Relaxed crystal structures

Zn5Al2S8 (I-4m2), relaxed in r2SCAN:
{"group": "I-4m2", "cell": {"a": 7.563, "c": 10.525}, "sites": [["Zn", "2a", 0, 0, 0], ["Zn", "8h", 0.2377, 0.7377, 0.25], ["Al", "4f", 0, 0.5, 0.0085], ["S", "8i", 0.2446, 0, 0.6147], ["S", "8i", 0.2554, 0, 0.1247]]}
